Relaxed structures from a DFT study of Ca on Ga's site in GaN (P63mc)

They can include metastable forms and reference structures, such as a clean host or a free molecule. Learned potentials proposed many of the starting structures, and made any amorphous part.

A periodic cell (CaGa149N150, charge -1), relaxed in r2SCAN:
300
Lattice="15.919 0 0 -7.9595 13.7863 0 0 0 15.5531" pbc="T T T"
Ga 3.182 1.838 0.03
Ga 9.551 1.838 0
Ga 12.733 1.838 0
Ga -1.594 4.596 0.003
Ga 7.959 4.596 0.003
Ga 11.142 4.595 0.001
Ga -3.185 7.353 0.001
Ga -0.002 7.354 0
Ga 3.182 7.353 0.003
Ga 6.367 7.354 0
Ga 9.55 7.353 0.001
Ga -4.777 10.109 0.003
Ga -1.593 10.109 0
Ga 1.59 10.11 0.001
Ga 4.775 10.11 0.001
Ga 7.958 10.109 0
Ga -0.001 12.867 0.003
Ga 3.182 12.868 0.001
Ga 6.366 12.867 0.003
N -0.025 1.849 1.925
N 6.389 1.849 1.925
N 9.556 1.841 1.949
N 12.728 1.841 1.949
N 1.57 4.61 1.925
N 4.795 4.61 1.925
N -0.006 7.356 1.949
N 6.371 7.357 1.949
N -1.593 10.104 1.949
N 7.957 10.104 1.949
N -6.372 12.842 1.925
N -3.183 12.842 1.925
N 3.182 1.838 1.999
N -1.598 4.598 1.954
N 7.963 4.599 1.954
N 11.142 4.597 1.953
N -3.186 7.352 1.953
N 3.182 7.353 1.954
N 9.551 7.352 1.953
N -4.777 10.104 1.954
N 1.59 10.11 1.953
N 4.775 10.11 1.953
N -0.001 12.867 1.954
N 3.182 12.868 1.953
N 6.366 12.867 1.954
Ga 1.545 0.893 2.575
Ga 4.82 0.893 2.575
Ga 7.963 0.922 2.595
Ga 11.142 0.92 2.593
Ga 14.321 0.922 2.595
Ga 0 3.676 2.588
Ga 3.182 3.729 2.575
Ga 6.365 3.676 2.588
Ga 9.551 3.676 2.594
Ga 12.733 3.676 2.594
Ga -1.593 6.434 2.594
Ga 1.586 6.436 2.595
Ga 4.779 6.436 2.595
Ga 7.958 6.434 2.594
Ga 11.142 6.434 2.592
Ga -3.185 9.191 2.594
Ga -0.002 9.19 2.593
Ga 3.182 9.191 2.594
Ga 6.367 9.19 2.593
Ga 9.55 9.191 2.594
Ga -1.593 11.943 2.595
Ga 1.59 11.949 2.594
Ga 4.775 11.949 2.594
Ga 7.958 11.943 2.595
Ga -4.777 11.95 2.588
N 1.353 0.782 4.454
N 5.012 0.782 4.454
N 8.017 0.917 4.544
N 11.142 0.917 4.544
N 14.267 0.916 4.544
N -0.002 3.677 4.545
N 6.367 3.677 4.545
N 9.554 3.68 4.547
N 12.73 3.68 4.547
N 3.182 3.951 4.454
N -1.599 6.435 4.547
N 7.964 6.435 4.547
N 11.142 6.434 4.545
N 1.563 6.486 4.544
N 4.802 6.486 4.544
N -3.186 9.186 4.547
N 0 9.192 4.544
N 3.182 9.198 4.546
N 6.364 9.192 4.544
N 9.551 9.186 4.547
N -4.777 11.948 4.545
N -1.561 11.898 4.544
N 1.597 11.945 4.546
N 4.768 11.945 4.546
N 7.926 11.898 4.544
Ca 3.183 1.838 5.128
Ga -0.047 1.817 5.174
Ga 6.412 1.817 5.174
Ga 9.569 1.842 5.189
Ga 12.715 1.842 5.189
Ga -1.591 4.594 5.183
Ga 1.586 4.646 5.174
Ga 4.779 4.646 5.174
Ga 7.955 4.594 5.183
Ga 11.142 4.599 5.185
Ga -3.189 7.351 5.185
Ga -0.014 7.368 5.189
Ga 3.182 7.357 5.177
Ga 6.379 7.368 5.189
Ga 9.553 7.351 5.185
Ga -4.777 10.113 5.183
Ga -1.587 10.092 5.189
Ga 1.59 10.11 5.183
Ga 4.775 10.11 5.183
Ga 7.951 10.092 5.189
Ga -6.41 12.839 5.174
Ga -3.144 12.839 5.174
Ga 0.002 12.865 5.177
Ga 3.182 12.868 5.183
Ga 6.363 12.865 5.177
N -0.007 1.837 7.139
N 6.372 1.837 7.139
N 9.555 1.841 7.143
N 12.729 1.841 7.143
N -1.594 4.596 7.139
N 1.589 4.602 7.139
N 4.776 4.602 7.139
N 7.959 4.596 7.139
N 11.142 4.597 7.14
N -3.187 7.352 7.14
N -0.006 7.356 7.143
N 3.182 7.354 7.136
N 6.371 7.356 7.143
N 9.552 7.352 7.14
N -4.777 10.109 7.139
N -1.593 10.105 7.143
N 1.59 10.11 7.138
N 4.775 10.11 7.138
N 7.958 10.105 7.143
N -6.374 12.863 7.139
N -3.181 12.863 7.139
N 0 12.867 7.137
N 3.182 12.868 7.138
N 6.365 12.867 7.137
N 3.182 1.838 7.372
Ga 1.587 0.917 7.811
Ga 4.778 0.917 7.811
Ga 7.959 0.92 7.776
Ga 11.142 0.919 7.781
Ga 14.325 0.92 7.776
Ga 0.004 3.673 7.772
Ga 3.182 3.681 7.811
Ga 6.361 3.673 7.772
Ga 9.549 3.678 7.777
Ga 12.735 3.678 7.777
Ga -1.594 6.433 7.777
Ga 1.589 6.434 7.776
Ga 4.776 6.434 7.776
Ga 7.959 6.433 7.777
Ga 11.142 6.434 7.778
Ga -3.186 9.191 7.777
Ga -0.001 9.191 7.78
Ga 3.182 9.19 7.774
Ga 6.366 9.191 7.781
Ga 9.551 9.191 7.777
Ga -1.594 11.947 7.776
Ga 1.59 11.949 7.774
Ga 4.775 11.949 7.774
Ga 7.959 11.947 7.776
Ga -4.777 11.955 7.772
N 7.964 0.919 9.732
N 11.142 0.918 9.733
N 14.32 0.919 9.732
N -0.001 3.676 9.733
N 6.366 3.676 9.733
N 9.551 3.677 9.731
N 12.733 3.677 9.731
N -1.595 6.434 9.731
N 1.588 6.439 9.732
N 4.777 6.439 9.732
N 7.96 6.434 9.731
N 11.142 6.434 9.732
N -3.185 9.19 9.731
N 0 9.192 9.733
N 3.182 9.193 9.729
N 6.365 9.192 9.733
N 9.55 9.19 9.731
N -4.777 11.949 9.733
N -1.59 11.944 9.732
N 1.592 11.948 9.729
N 4.773 11.948 9.729
N 7.955 11.944 9.732
N 1.568 0.906 9.77
N 4.797 0.906 9.77
N 3.182 3.703 9.77
Ga 3.182 1.838 10.342
Ga -0.008 1.838 10.38
Ga 6.373 1.838 10.38
Ga 9.551 1.839 10.368
Ga 12.732 1.839 10.368
Ga -1.593 4.595 10.366
Ga 1.587 4.602 10.38
Ga 4.778 4.602 10.38
Ga 7.957 4.595 10.366
Ga 11.142 4.596 10.369
Ga -3.185 7.353 10.369
Ga -0.002 7.354 10.368
Ga 3.182 7.354 10.367
Ga 6.367 7.354 10.368
Ga 9.55 7.353 10.369
Ga -4.777 10.111 10.366
Ga -1.593 10.109 10.368
Ga 1.592 10.111 10.368
Ga 4.773 10.111 10.368
Ga 7.958 10.109 10.368
Ga -6.373 12.862 10.38
Ga -3.181 12.861 10.38
Ga -0.001 12.867 10.367
Ga 3.182 12.866 10.368
Ga 6.365 12.867 10.367
N -0.006 1.84 12.332
N 3.182 1.838 12.315
N 6.371 1.84 12.332
N 9.552 1.839 12.321
N 12.732 1.839 12.321
N -1.597 4.598 12.319
N 1.587 4.599 12.332
N 4.778 4.599 12.332
N 7.962 4.598 12.319
N 11.142 4.596 12.322
N -3.186 7.352 12.322
N -0.003 7.354 12.321
N 3.182 7.356 12.32
N 6.368 7.354 12.321
N 9.551 7.352 12.322
N -4.777 10.106 12.319
N -1.593 10.108 12.321
N 1.591 10.11 12.322
N 4.774 10.11 12.322
N 7.958 10.108 12.321
N -6.37 12.862 12.332
N -3.184 12.862 12.332
N 0.001 12.866 12.32
N 3.182 12.867 12.322
N 6.364 12.866 12.32
Ga 1.595 0.922 12.96
Ga 4.769 0.922 12.96
Ga 7.961 0.917 12.961
Ga 11.142 0.919 12.961
Ga 14.323 0.918 12.961
Ga -0.006 3.679 12.96
Ga 3.182 3.671 12.96
Ga 6.371 3.679 12.96
Ga 9.55 3.677 12.961
Ga 12.734 3.677 12.961
Ga -1.594 6.434 12.961
Ga 1.59 6.437 12.961
Ga 4.774 6.437 12.961
Ga 7.959 6.434 12.961
Ga 11.142 6.434 12.962
Ga -3.186 9.191 12.961
Ga -0.001 9.191 12.96
Ga 3.182 9.191 12.962
Ga 6.366 9.191 12.961
Ga 9.55 9.191 12.961
Ga -4.777 11.943 12.96
Ga -1.59 11.946 12.961
Ga 1.591 11.948 12.962
Ga 4.774 11.948 12.962
Ga 7.955 11.946 12.961
N 1.593 0.921 14.917
N 4.772 0.921 14.917
N 7.965 0.916 14.909
N 11.142 0.918 14.912
N 14.319 0.916 14.909
N -0.008 3.681 14.905
N 3.182 3.674 14.917
N 6.373 3.681 14.905
N 9.551 3.677 14.913
N 12.733 3.677 14.913
N -1.594 6.434 14.913
N 1.591 6.441 14.909
N 4.774 6.441 14.909
N 7.959 6.434 14.913
N 11.142 6.434 14.914
N -3.185 9.19 14.913
N -0.001 9.191 14.912
N 3.182 9.192 14.914
N 6.366 9.191 14.912
N 9.55 9.19 14.913
N -4.777 11.94 14.905
N -1.587 11.945 14.909
N 1.591 11.948 14.914
N 4.773 11.948 14.914
N 7.952 11.945 14.909
Ga -0.008 1.842 15.54
Ga 6.373 1.842 15.54
Ga 1.584 4.599 15.54
Ga 4.781 4.599 15.54
Ga -6.369 12.86 15.54
Ga -3.185 12.86 15.54

A periodic cell (CaGa149N150, charge +1, net moment 2 μB), relaxed in HSEsol:
300
Lattice="15.8109 0 0 -7.9054 13.6926 0 0 0 15.4283" pbc="T T T"
Ga 3.166 1.823 0.012
N -0.029 1.838 1.914
N 6.343 1.836 1.917
N 9.49 1.828 1.933
N 12.641 1.829 1.934
N -1.586 4.567 1.94
N 1.556 4.583 1.914
N 4.766 4.582 1.913
N 7.909 4.567 1.939
N 11.067 4.566 1.937
N -3.164 7.302 1.937
N -0.007 7.308 1.934
N 3.162 7.304 1.937
N 6.33 7.306 1.934
N 9.487 7.302 1.938
N -4.744 10.036 1.939
N -1.582 10.036 1.933
N 1.58 10.042 1.937
N 4.743 10.041 1.937
N 7.905 10.034 1.934
N -6.328 12.751 1.913
N -3.162 12.758 1.917
N -0.001 12.78 1.938
N 3.161 12.78 1.937
N 6.323 12.779 1.937
N 3.158 1.828 2.024
Ga 1.524 0.879 2.462
Ga 3.163 3.717 2.462
Ga 4.809 0.874 2.556
Ga 7.917 0.912 2.569
Ga 11.063 0.911 2.565
Ga 14.209 0.91 2.556
Ga -0.011 3.657 2.558
Ga 6.334 3.651 2.563
Ga 9.489 3.651 2.568
Ga 12.642 3.652 2.567
Ga -1.585 6.395 2.567
Ga 1.573 6.409 2.556
Ga 4.751 6.406 2.557
Ga 7.909 6.391 2.568
Ga 11.067 6.39 2.568
Ga -3.161 9.126 2.568
Ga -0.001 9.132 2.565
Ga 3.161 9.134 2.567
Ga 6.323 9.129 2.564
Ga 9.487 9.124 2.568
Ga -4.738 11.859 2.563
Ga -1.575 11.857 2.569
Ga 1.58 11.867 2.568
Ga 4.738 11.865 2.567
Ga 7.895 11.852 2.557
N 1.259 0.732 4.397
N 4.937 0.801 4.445
N 3.157 4.021 4.397
N 7.953 0.908 4.506
N 11.072 0.907 4.505
N 14.19 0.9 4.5
N 0.002 3.65 4.51
N 6.326 3.647 4.509
N 9.492 3.651 4.509
N 12.648 3.651 4.509
N -1.581 6.391 4.509
N 1.572 6.43 4.5
N 4.754 6.429 4.501
N 7.908 6.389 4.51
N 11.069 6.389 4.508
N -3.159 9.124 4.509
N 0.007 9.127 4.505
N 3.163 9.134 4.507
N 6.321 9.13 4.505
N 9.489 9.126 4.51
N -1.554 11.828 4.506
N 7.877 11.838 4.501
N -4.739 11.868 4.509
N 1.587 11.863 4.507
N 4.738 11.863 4.507
Ca 3.109 1.856 4.985
Ga 6.374 1.806 5.149
Ga 9.504 1.828 5.149
Ga -1.6 4.575 5.148
Ga 7.919 4.563 5.145
Ga 11.066 4.568 5.144
Ga -3.167 7.302 5.144
Ga 3.165 7.322 5.148
Ga 6.345 7.319 5.149
Ga 9.492 7.299 5.144
Ga -4.736 10.03 5.145
Ga -1.575 10.025 5.149
Ga 1.582 10.044 5.143
Ga 4.742 10.042 5.144
Ga 7.902 10.015 5.149
Ga -3.12 12.746 5.149
Ga 0.007 12.775 5.14
Ga 3.16 12.777 5.143
Ga 6.308 12.768 5.148
Ga 12.621 1.832 5.152
Ga -0.111 1.852 5.185
Ga 1.503 4.647 5.185
Ga 4.824 4.636 5.176
Ga -0.02 7.323 5.152
Ga -6.347 12.674 5.176
N -0.008 1.827 7.096
N 6.33 1.825 7.087
N 9.491 1.827 7.085
N 12.648 1.826 7.085
N -1.58 4.563 7.083
N 1.576 4.569 7.096
N 4.745 4.567 7.092
N 7.905 4.564 7.082
N 11.068 4.565 7.081
N -3.163 7.302 7.081
N -0.001 7.303 7.085
N 3.162 7.302 7.083
N 6.326 7.303 7.083
N 9.487 7.302 7.081
N -4.743 10.041 7.082
N -1.58 10.037 7.085
N 1.581 10.04 7.081
N 4.744 10.04 7.081
N 7.905 10.039 7.083
N -6.326 12.776 7.092
N -3.159 12.775 7.087
N 0.001 12.779 7.08
N 3.163 12.78 7.081
N 6.325 12.779 7.083
N 3.154 1.83 7.207
Ga 4.739 0.915 7.73
Ga 7.908 0.91 7.719
Ga 11.065 0.91 7.72
Ga 14.219 0.907 7.731
Ga 6.33 3.645 7.725
Ga -0.006 3.655 7.738
Ga 9.488 3.651 7.717
Ga 12.645 3.652 7.719
Ga -1.584 6.392 7.719
Ga 1.581 6.401 7.731
Ga 4.744 6.397 7.728
Ga 7.908 6.389 7.717
Ga 11.067 6.39 7.716
Ga -3.161 9.127 7.717
Ga 0.001 9.131 7.72
Ga 3.162 9.132 7.717
Ga 6.323 9.129 7.72
Ga 9.489 9.126 7.717
Ga -4.735 11.865 7.725
Ga -1.578 11.865 7.719
Ga 1.581 11.867 7.714
Ga 4.74 11.865 7.717
Ga 7.899 11.862 7.728
Ga 1.585 0.914 7.751
Ga 3.163 3.647 7.751
N 1.567 0.906 9.685
N 4.752 0.907 9.675
N 7.908 0.912 9.656
N 11.067 0.912 9.655
N 14.226 0.912 9.662
N 0 3.651 9.669
N 3.161 3.667 9.685
N 6.323 3.651 9.661
N 9.487 3.652 9.653
N 12.648 3.652 9.654
N -1.582 6.39 9.654
N 1.579 6.393 9.662
N 4.744 6.393 9.66
N 7.906 6.39 9.653
N 11.067 6.39 9.653
N -3.163 9.128 9.653
N 0 9.129 9.655
N 3.162 9.129 9.653
N 6.324 9.129 9.655
N 9.486 9.128 9.653
N -4.744 11.868 9.661
N -1.58 11.865 9.656
N 1.582 11.866 9.652
N 4.742 11.866 9.653
N 7.903 11.865 9.66
Ga -0.006 1.824 10.303
Ga 3.164 1.825 10.281
Ga 6.327 1.823 10.294
Ga 9.487 1.826 10.286
Ga 12.644 1.827 10.289
Ga -1.586 4.567 10.29
Ga 1.58 4.57 10.303
Ga 4.746 4.569 10.3
Ga 7.907 4.565 10.286
Ga 11.066 4.565 10.287
Ga -3.164 7.303 10.287
Ga -0.004 7.306 10.289
Ga 3.163 7.307 10.29
Ga 6.328 7.304 10.288
Ga 9.487 7.302 10.286
Ga -4.743 10.039 10.286
Ga -1.582 10.041 10.286
Ga 1.581 10.043 10.286
Ga 4.742 10.041 10.287
Ga 7.906 10.037 10.288
Ga -6.327 12.775 10.3
Ga -3.158 12.778 10.294
Ga 0.001 12.779 10.285
Ga 3.161 12.779 10.286
Ga 6.321 12.777 10.29
N -0.003 1.825 12.241
N 3.161 1.826 12.231
N 6.325 1.825 12.234
N 9.487 1.827 12.224
N 12.646 1.827 12.226
N -1.586 4.567 12.225
N 1.58 4.567 12.241
N 4.744 4.566 12.239
N 7.908 4.566 12.223
N 11.067 4.565 12.224
N -3.164 7.303 12.224
N -0.003 7.304 12.226
N 3.162 7.306 12.226
N 6.326 7.304 12.224
N 9.487 7.302 12.224
N -4.744 10.038 12.223
N -1.582 10.04 12.224
N 1.581 10.042 12.224
N 4.743 10.041 12.224
N 7.905 10.039 12.224
N -6.326 12.778 12.239
N -3.162 12.779 12.234
N 0.001 12.779 12.223
N 3.161 12.779 12.224
N 6.321 12.778 12.226
Ga 1.584 0.914 12.861
Ga 4.741 0.914 12.859
Ga 7.908 0.91 12.853
Ga 11.065 0.912 12.854
Ga 14.222 0.91 12.854
Ga 3.162 3.648 12.861
Ga -0.008 3.656 12.852
Ga 6.331 3.652 12.852
Ga 9.487 3.652 12.855
Ga 12.645 3.653 12.856
Ga -1.584 6.392 12.856
Ga 1.579 6.398 12.854
Ga 4.744 6.396 12.853
Ga 7.907 6.39 12.855
Ga 11.067 6.39 12.856
Ga -3.162 9.128 12.855
Ga -0.001 9.131 12.854
Ga 3.161 9.132 12.856
Ga 6.323 9.129 12.854
Ga 9.487 9.127 12.855
Ga -4.741 11.86 12.852
Ga -1.578 11.865 12.853
Ga 1.58 11.867 12.855
Ga 4.74 11.866 12.856
Ga 7.9 11.863 12.853
N 1.583 0.914 14.816
N 4.74 0.915 14.811
N 7.909 0.91 14.791
N 11.065 0.911 14.793
N 14.221 0.909 14.793
N 3.161 3.649 14.816
N -0.01 3.657 14.79
N 6.332 3.654 14.788
N 9.487 3.652 14.794
N 12.646 3.652 14.796
N -1.583 6.391 14.796
N 1.58 6.399 14.793
N 4.743 6.399 14.792
N 7.906 6.39 14.795
N 11.067 6.39 14.795
N -3.162 9.127 14.794
N 0 9.131 14.793
N 3.161 9.131 14.795
N 6.323 9.129 14.793
N 9.486 9.127 14.795
N -4.742 11.859 14.788
N -1.577 11.865 14.791
N 1.581 11.867 14.795
N 4.74 11.866 14.795
N 7.898 11.862 14.792
Ga -0.018 1.832 15.399
Ga 6.335 1.829 15.413
Ga 9.487 1.826 15.423
Ga 12.641 1.827 15.421
Ga -1.59 4.569 15.425
Ga 1.566 4.576 15.399
Ga 4.76 4.575 15.4
Ga 7.911 4.566 15.425
Ga 11.065 4.566 15.425
Ga -3.165 7.304 15.425
Ga -0.005 7.309 15.421
Ga 3.162 7.308 15.422
Ga 6.328 7.306 15.422
Ga 9.487 7.302 15.425
Ga -4.743 10.035 15.425
Ga -1.582 10.04 15.423
Ga 1.58 10.043 15.424
Ga 4.742 10.042 15.424
Ga 7.905 10.036 15.422
Ga -6.325 12.76 15.4
Ga -3.16 12.768 15.413
Ga 0.001 12.779 15.426
Ga 3.16 12.78 15.424
Ga 6.319 12.777 15.422

A periodic cell (CaGa149N150, net moment 1 μB), relaxed in HSEsol:
300
Lattice="15.8109 0 0 -7.9054 13.6926 0 0 0 15.4283" pbc="T T T"
Ga 3.165 1.828 0.021
Ga -1.586 4.568 -0.001
Ga 7.906 4.565 0
Ga 11.065 4.565 -0.001
Ga -3.164 7.303 -0.001
Ga 3.161 7.303 0
Ga 9.485 7.301 -0.001
Ga -4.743 10.036 -0.001
Ga 1.579 10.041 -0.001
Ga -0.001 12.78 0
N -0.033 1.837 1.909
N 6.342 1.836 1.914
N 9.488 1.829 1.934
N 12.638 1.829 1.934
N -1.587 4.567 1.94
N 1.561 4.577 1.915
N 4.76 4.575 1.914
N 7.908 4.567 1.938
N 11.066 4.566 1.938
N -3.164 7.302 1.938
N -0.005 7.307 1.934
N 3.162 7.302 1.938
N 6.327 7.304 1.934
N 9.486 7.302 1.938
N -4.745 10.036 1.94
N -1.581 10.036 1.934
N 1.58 10.042 1.937
N 4.742 10.04 1.937
N 7.903 10.032 1.934
N -6.332 12.747 1.909
N -3.162 12.757 1.915
N -0.002 12.781 1.938
N 3.16 12.78 1.937
N 6.32 12.778 1.937
N 3.155 1.822 2.002
Ga 1.531 0.885 2.451
Ga 4.797 0.884 2.559
Ga 7.909 0.916 2.573
Ga 11.061 0.913 2.568
Ga 14.21 0.912 2.556
Ga -0.002 3.659 2.562
Ga 3.163 3.714 2.559
Ga 6.324 3.652 2.57
Ga 9.485 3.652 2.571
Ga 12.644 3.654 2.57
Ga -1.582 6.394 2.569
Ga 1.575 6.398 2.572
Ga 4.747 6.393 2.573
Ga 7.905 6.39 2.571
Ga 11.067 6.39 2.569
Ga -3.16 9.127 2.569
Ga -0.001 9.129 2.57
Ga 3.16 9.127 2.571
Ga 6.32 9.124 2.568
Ga 9.486 9.125 2.57
Ga -4.738 11.863 2.562
Ga -1.578 11.859 2.572
Ga 1.578 11.867 2.571
Ga 4.736 11.864 2.569
Ga 7.894 11.852 2.557
N 1.226 0.709 4.379
N 4.946 0.797 4.437
N 3.162 3.886 4.437
N 7.954 0.912 4.508
N 11.07 0.91 4.507
N 14.184 0.901 4.501
N 0.004 3.655 4.509
N 6.327 3.654 4.51
N 9.492 3.655 4.511
N 12.649 3.655 4.511
N -1.584 6.395 4.51
N 1.558 6.438 4.507
N 4.766 6.434 4.508
N 7.911 6.394 4.511
N 11.069 6.392 4.509
N -3.16 9.125 4.51
N 0.002 9.131 4.508
N 3.162 9.135 4.509
N 6.322 9.134 4.507
N 9.489 9.129 4.511
N -1.552 11.824 4.507
N 7.872 11.834 4.501
N -4.739 11.87 4.509
N 1.586 11.865 4.509
N 4.736 11.864 4.508
Ca 3.082 1.78 5.034
Ga 6.362 1.814 5.138
Ga 9.5 1.831 5.147
Ga 12.62 1.835 5.149
Ga -1.585 4.577 5.144
Ga 1.583 4.622 5.142
Ga 4.752 4.604 5.138
Ga 7.905 4.565 5.142
Ga 11.066 4.57 5.143
Ga -3.165 7.302 5.143
Ga -0.01 7.32 5.148
Ga 3.164 7.308 5.137
Ga 6.335 7.314 5.147
Ga 9.49 7.3 5.143
Ga -4.735 10.033 5.144
Ga -1.572 10.025 5.148
Ga 1.581 10.042 5.141
Ga 4.739 10.039 5.142
Ga 7.898 10.013 5.149
Ga -3.112 12.754 5.142
Ga 0.005 12.78 5.137
Ga 3.158 12.779 5.142
Ga 6.306 12.77 5.146
Ga -0.115 1.861 5.175
Ga -6.352 12.664 5.175
N -0.006 1.827 7.091
N 6.33 1.826 7.085
N 9.491 1.828 7.085
N 12.647 1.827 7.085
N -1.58 4.565 7.083
N 1.579 4.572 7.086
N 4.745 4.57 7.085
N 7.907 4.566 7.082
N 11.069 4.566 7.082
N -3.163 7.303 7.082
N -0.003 7.306 7.087
N 3.163 7.305 7.08
N 6.328 7.307 7.085
N 9.488 7.304 7.082
N -4.743 10.043 7.083
N -1.58 10.038 7.087
N 1.581 10.042 7.081
N 4.744 10.042 7.081
N 7.905 10.041 7.085
N -6.327 12.776 7.091
N -3.158 12.775 7.086
N 0.001 12.781 7.08
N 3.163 12.781 7.081
N 6.324 12.781 7.083
N 3.154 1.822 7.257
Ga 4.744 0.916 7.737
Ga 7.906 0.915 7.714
Ga 11.065 0.913 7.719
Ga 14.222 0.911 7.727
Ga 0.005 3.661 7.723
Ga 3.164 3.652 7.737
Ga 6.321 3.65 7.712
Ga 9.486 3.653 7.714
Ga 12.648 3.655 7.716
Ga -1.581 6.393 7.716
Ga 1.581 6.395 7.717
Ga 4.744 6.391 7.714
Ga 7.906 6.39 7.714
Ga 11.068 6.391 7.715
Ga -3.161 9.128 7.716
Ga 0.001 9.13 7.718
Ga 3.161 9.128 7.712
Ga 6.322 9.128 7.719
Ga 9.488 9.128 7.716
Ga -4.733 11.868 7.723
Ga -1.578 11.866 7.717
Ga 1.58 11.868 7.712
Ga 4.739 11.865 7.715
Ga 7.899 11.862 7.727
Ga 1.581 0.914 7.762
N 1.56 0.902 9.694
N 4.758 0.904 9.683
N 7.909 0.913 9.655
N 11.067 0.912 9.655
N 14.225 0.913 9.661
N 0 3.651 9.662
N 3.161 3.67 9.683
N 6.324 3.652 9.656
N 9.487 3.653 9.653
N 12.648 3.653 9.654
N -1.583 6.391 9.654
N 1.579 6.394 9.656
N 4.744 6.394 9.655
N 7.906 6.391 9.653
N 11.067 6.391 9.654
N -3.163 9.128 9.654
N 0 9.13 9.656
N 3.162 9.13 9.652
N 6.323 9.13 9.655
N 9.486 9.128 9.654
N -4.744 11.868 9.661
N -1.579 11.864 9.656
N 1.582 11.867 9.652
N 4.742 11.867 9.653
N 7.902 11.864 9.661
Ga -0.008 1.827 10.303
Ga 3.164 1.828 10.27
Ga 6.329 1.826 10.293
Ga 9.486 1.827 10.284
Ga 12.644 1.828 10.287
Ga -1.583 4.567 10.286
Ga 1.581 4.571 10.296
Ga 4.745 4.569 10.293
Ga 7.904 4.565 10.282
Ga 11.066 4.566 10.286
Ga -3.163 7.303 10.286
Ga -0.001 7.305 10.286
Ga 3.162 7.305 10.284
Ga 6.325 7.303 10.284
Ga 9.486 7.302 10.286
Ga -4.743 10.04 10.285
Ga -1.581 10.041 10.286
Ga 1.581 10.042 10.285
Ga 4.741 10.041 10.286
Ga 7.904 10.037 10.287
Ga -6.328 12.773 10.303
Ga -3.157 12.778 10.296
Ga 0.001 12.78 10.284
Ga 3.16 12.78 10.285
Ga 6.32 12.778 10.289
N -0.005 1.827 12.24
N 3.16 1.826 12.224
N 6.326 1.827 12.233
N 9.486 1.827 12.223
N 12.645 1.828 12.225
N -1.586 4.567 12.223
N 1.578 4.567 12.235
N 4.744 4.567 12.233
N 7.907 4.566 12.221
N 11.066 4.565 12.224
N -3.164 7.303 12.224
N -0.003 7.304 12.224
N 3.161 7.305 12.222
N 6.325 7.303 12.223
N 9.486 7.302 12.224
N -4.744 10.037 12.223
N -1.582 10.04 12.224
N 1.581 10.042 12.224
N 4.742 10.041 12.224
N 7.904 10.038 12.225
N -6.327 12.776 12.24
N -3.162 12.777 12.235
N 0.001 12.779 12.222
N 3.161 12.78 12.224
N 6.32 12.778 12.225
Ga 1.585 0.916 12.859
Ga 4.74 0.916 12.857
Ga 7.907 0.912 12.854
Ga 11.064 0.913 12.855
Ga 14.222 0.911 12.854
Ga 3.162 3.648 12.857
Ga -0.005 3.658 12.853
Ga 6.328 3.654 12.853
Ga 9.485 3.652 12.855
Ga 12.646 3.653 12.856
Ga -1.583 6.392 12.856
Ga 1.58 6.395 12.855
Ga 4.742 6.393 12.854
Ga 7.905 6.39 12.855
Ga 11.066 6.39 12.856
Ga -3.162 9.128 12.856
Ga -0.001 9.129 12.855
Ga 3.16 9.129 12.856
Ga 6.322 9.127 12.855
Ga 9.486 9.126 12.856
Ga -4.741 11.861 12.853
Ga -1.578 11.865 12.855
Ga 1.579 11.867 12.856
Ga 4.739 11.865 12.856
Ga 7.899 11.862 12.854
N 1.581 0.914 14.81
N 4.739 0.915 14.804
N 7.909 0.91 14.79
N 11.064 0.912 14.793
N 14.218 0.909 14.791
N 3.161 3.648 14.804
N -0.008 3.658 14.788
N 6.329 3.655 14.787
N 9.486 3.652 14.794
N 12.646 3.653 14.795
N -1.583 6.391 14.794
N 1.58 6.396 14.791
N 4.741 6.395 14.79
N 7.905 6.39 14.794
N 11.066 6.39 14.795
N -3.163 9.127 14.794
N 0 9.129 14.793
N 3.16 9.129 14.795
N 6.321 9.127 14.793
N 9.486 9.127 14.795
N -4.742 11.858 14.788
N -1.577 11.864 14.791
N 1.58 11.866 14.795
N 4.739 11.865 14.795
N 7.895 11.86 14.791
Ga -0.017 1.834 15.399
Ga 6.331 1.831 15.414
Ga 9.484 1.827 15.425
Ga 12.64 1.828 15.423
Ga 1.574 4.571 15.414
Ga 4.75 4.569 15.414
Ga -0.002 7.305 15.425
Ga 6.323 7.302 15.425
Ga -1.581 10.04 15.425
Ga 4.74 10.039 15.426
Ga 7.902 10.034 15.423
Ga -6.326 12.762 15.399
Ga -3.161 12.772 15.414
Ga 3.158 12.78 15.426
Ga 6.318 12.777 15.423
